Relaxed point defects in SrBiTh2SnSb (P3m1)

Each is one defect in a periodic cell, named by the atoms that it adds and removes. Nearby atoms may have rearranged, and its site needn't be the most stable one. Unless it was free, the lattice is the bulk crystal's, which may come from another functional.

One Sr vacancy (Bi9Sb9Sn9Sr8Th18), relaxed in r2SCAN+rVV10:
53
Lattice="13.7629 0 0 -6.8815 11.9191 0 6.8815 3.973 11.4102" pbc="T T T"
Sr 2.264 3.926 0.006
Sr 11.499 3.926 0.006
Sr 6.881 3.973 0.001
Sr 0 7.946 0.009
Sr 4.614 7.995 0.006
Sr 9.149 7.995 0.006
Sr -2.35 11.917 0.006
Sr 2.35 11.917 0.006
Bi 2.23 1.288 2.097
Bi 6.881 1.316 2.078
Bi 11.533 1.288 2.097
Bi 0 5.303 2.094
Bi 4.581 5.301 2.078
Bi 9.182 5.301 2.078
Bi -2.289 9.267 2.094
Bi 2.289 9.267 2.094
Bi 6.881 9.344 2.097
Th 4.568 2.637 3.893
Th 9.195 2.637 3.893
Th 13.763 2.645 3.922
Th 2.297 6.62 3.931
Th 6.881 6.645 3.893
Th 11.466 6.62 3.931
Th 0 10.599 3.931
Th 4.591 10.597 3.922
Th 9.172 10.597 3.922
Sn 6.881 3.973 5.739
Sn 11.465 3.974 5.772
Sn 16.06 3.974 5.772
Sn 4.589 7.943 5.772
Sn 9.174 7.943 5.772
Sn 13.763 7.946 5.775
Sn 2.291 11.922 5.772
Sn 6.881 11.919 5.786
Sn 11.471 11.922 5.772
Th 13.763 5.293 7.632
Th 2.298 9.273 7.632
Th 11.465 9.273 7.632
Th 4.603 5.289 7.653
Th 9.16 5.289 7.653
Th 6.881 9.262 7.656
Th 4.581 13.247 7.656
Th 9.182 13.247 7.656
Th 0 13.261 7.653
Sb 6.881 6.602 9.349
Sb 2.277 14.578 9.349
Sb 11.486 14.578 9.349
Sb 11.47 6.622 9.376
Sb 16.056 6.622 9.376
Sb 4.58 10.59 9.393
Sb 9.183 10.59 9.393
Sb 13.763 10.594 9.376
Sb 6.881 14.577 9.393

One Th vacancy (Bi9Sb9Sn9Sr9Th17), relaxed in r2SCAN+rVV10:
53
Lattice="13.7629 0 0 -6.8815 11.9191 0 6.8815 3.973 11.4102" pbc="T T T"
Sr 2.351 3.895 0.003
Sr 11.413 3.895 0.003
Sr 6.882 3.983 0.015
Sr 4.589 7.95 0.006
Sr 9.175 7.95 0.006
Sr -2.316 11.916 0.011
Sr 2.316 11.916 0.011
Sr 6.882 11.911 0.026
Bi 6.882 1.304 2.071
Bi 2.238 1.356 2.147
Bi 11.525 1.356 2.147
Bi 4.527 5.322 2.109
Bi 9.236 5.322 2.109
Bi -2.271 9.216 2.094
Bi 2.271 9.216 2.094
Bi 6.882 9.255 2.089
Th 4.579 2.616 3.874
Th 9.184 2.616 3.874
Bi 13.763 3.868 3.903
Th 6.882 6.614 3.928
Th 0 10.595 3.929
Th 4.604 10.637 3.905
Th 9.16 10.637 3.905
Th 2.33 6.677 4.034
Th 11.433 6.677 4.034
Sn 6.882 3.968 5.764
Sn 11.428 3.998 5.79
Sn 16.099 3.998 5.79
Sn 4.6 7.958 5.783
Sn 9.163 7.958 5.783
Sn 13.763 7.992 5.793
Sn 2.303 11.917 5.772
Sn 6.882 11.899 5.771
Sn 11.461 11.917 5.772
Th 4.591 5.302 7.625
Th 9.172 5.302 7.625
Th 13.763 5.312 7.588
Th 2.301 9.283 7.648
Th 6.882 9.278 7.636
Th 11.463 9.283 7.648
Th 0 13.241 7.613
Th 4.611 13.185 7.622
Th 9.152 13.185 7.622
Sb 2.309 14.563 9.349
Sb 6.882 14.597 9.346
Sb 11.455 14.563 9.349
Sb 6.882 6.635 9.4
Sb 11.483 6.62 9.381
Sb 16.044 6.62 9.381
Sb 4.602 10.564 9.444
Sb 9.162 10.564 9.444
Sb 13.763 10.595 9.388
Sr 6.882 12.011 11.354

One Sn vacancy (Bi9Sb9Sn8Sr9Th18), relaxed in r2SCAN+rVV10:
53
Lattice="13.7629 0 0 -6.8815 11.9191 0 6.8815 3.973 11.4102" pbc="T T T"
Sr 4.593 0.008 0.008
Sr 9.17 0.008 0.008
Sr 2.304 3.973 0.008
Sr 6.881 3.973 0.008
Sr 11.459 3.973 0.008
Sr 0 7.946 0.01
Sr 4.592 7.937 0.008
Sr 9.171 7.937 0.008
Sr 6.881 11.919 0.004
Bi 2.266 1.309 2.124
Bi 6.881 1.32 2.094
Bi 11.497 1.309 2.124
Bi 0 5.285 2.103
Bi 4.584 5.3 2.094
Bi 9.179 5.3 2.094
Bi -2.305 9.277 2.103
Bi 2.305 9.277 2.103
Bi 6.881 9.302 2.124
Th 4.594 2.652 3.939
Th 9.169 2.652 3.939
Th 13.763 2.703 3.92
Th 2.298 6.619 3.947
Th 6.881 6.615 3.939
Th 11.465 6.619 3.947
Th 0 10.599 3.947
Th 4.541 10.568 3.92
Th 9.222 10.568 3.92
Sn 6.881 3.973 5.777
Sn 11.478 3.958 5.776
Sn 16.048 3.958 5.776
Sn 13.763 7.946 5.776
Sn 4.596 7.961 5.776
Sn 9.166 7.961 5.776
Sn 2.312 11.919 5.776
Sn 11.451 11.919 5.776
Th 4.584 5.3 7.616
Th 9.179 5.3 7.616
Th 13.763 5.305 7.622
Th 6.881 9.215 7.642
Th 2.288 9.267 7.622
Th 11.475 9.267 7.622
Th 0 13.239 7.616
Th 4.54 13.271 7.642
Th 9.223 13.271 7.642
Sb 6.881 6.636 9.376
Sb 11.465 6.619 9.385
Sb 16.061 6.619 9.385
Sb 4.616 10.611 9.352
Sb 9.147 10.611 9.352
Sb 13.763 10.6 9.385
Sb 6.881 14.535 9.352
Sb 2.306 14.561 9.376
Sb 11.457 14.561 9.376

One Bi vacancy (Bi8Sb9Sn9Sr9Th18), relaxed in r2SCAN+rVV10:
53
Lattice="13.7629 0 0 -6.8815 11.9191 0 6.8815 3.973 11.4102" pbc="T T T"
Sr 9.175 0.003 0.009
Sr 6.884 3.974 0
Sr 11.467 3.974 0
Sr -0.002 7.945 0.009
Sr 4.59 7.945 0.009
Sr 9.175 7.943 0
Bi 6.835 1.336 2.095
Bi 11.516 1.336 2.095
Bi 0.013 5.251 2.095
Bi 4.574 5.251 2.095
Bi 9.175 5.297 2.086
Bi -2.327 9.305 2.095
Bi 2.294 9.27 2.097
Bi 6.915 9.305 2.095
Th 9.175 2.642 3.918
Th 2.294 6.623 3.936
Th 6.875 6.625 3.918
Th 11.475 6.625 3.918
Th 0.002 10.594 3.936
Th 4.586 10.594 3.936
Th 4.641 2.679 4.013
Th 13.71 2.679 4.013
Th 9.175 10.534 4.013
Sn 6.885 3.975 5.764
Sn 11.465 3.975 5.764
Sn 16.057 3.963 5.76
Sn 4.594 7.942 5.772
Sn 9.175 7.942 5.764
Sn 13.756 7.942 5.772
Sn 2.294 11.927 5.772
Sn 6.89 11.924 5.76
Sn 11.46 11.924 5.76
Th 4.585 5.305 7.628
Th 9.175 5.297 7.625
Th 13.766 5.305 7.628
Th 2.294 9.27 7.613
Th 6.873 9.269 7.628
Th 11.477 9.269 7.628
Th 0.005 13.237 7.628
Th 4.582 13.237 7.628
Th 9.175 13.243 7.616
Sb 6.897 6.613 9.395
Sb 11.453 6.613 9.395
Sb 16.057 6.618 9.376
Sb 4.591 10.597 9.376
Sb 9.175 10.599 9.381
Sb 13.759 10.597 9.376
Sb 2.294 14.586 9.395
Sb 6.885 14.566 9.381
Sb 11.466 14.566 9.381
Sr 9.175 7.992 11.375
Sr 4.627 15.869 11.375
Sr 13.723 15.869 11.375

One Sb vacancy (Bi9Sb8Sn9Sr9Th18), relaxed in r2SCAN+rVV10:
53
Lattice="13.7629 0 0 -6.8815 11.9191 0 6.8815 3.973 11.4102" pbc="T T T"
Sr 4.553 0.02 0.039
Sr 9.21 0.02 0.039
Sr 2.295 3.974 0.008
Sr 6.881 3.973 0.012
Sr 11.468 3.974 0.008
Sr 0 7.906 0.039
Sr 4.588 7.946 0.012
Sr 9.175 7.946 0.012
Sr 6.881 11.917 0.008
Bi 2.29 1.326 2.098
Bi 6.881 1.307 2.084
Bi 11.473 1.326 2.098
Bi 0 5.293 2.098
Bi 4.585 5.296 2.101
Bi 9.178 5.296 2.101
Bi -2.279 9.279 2.084
Bi 2.279 9.279 2.084
Bi 6.881 9.273 2.101
Th 13.763 2.649 3.945
Th 4.593 2.656 3.931
Th 9.17 2.656 3.931
Th 2.303 6.623 3.931
Th 6.881 6.622 3.948
Th 11.46 6.623 3.931
Th 0 10.595 3.934
Th 4.591 10.586 3.931
Th 9.172 10.586 3.931
Sn 6.881 3.965 5.779
Sn 11.48 3.967 5.796
Sn 16.045 3.967 5.796
Sn 4.581 7.95 5.779
Sn 9.182 7.95 5.779
Sn 13.763 7.949 5.784
Sn 2.291 11.918 5.784
Sn 6.881 11.932 5.796
Sn 11.472 11.918 5.784
Th 4.589 5.298 7.627
Th 9.174 5.298 7.627
Th 13.763 5.367 7.556
Th 2.297 9.268 7.64
Th 6.881 9.269 7.627
Th 11.465 9.268 7.64
Th 0 13.248 7.64
Th 4.527 13.208 7.556
Th 9.236 13.208 7.556
Sb 6.881 6.622 9.381
Sb 11.496 6.593 9.382
Sb 16.029 6.593 9.382
Sb 4.599 10.633 9.382
Sb 9.164 10.633 9.382
Sb 13.763 10.595 9.392
Sb 2.332 14.558 9.382
Sb 11.431 14.558 9.382
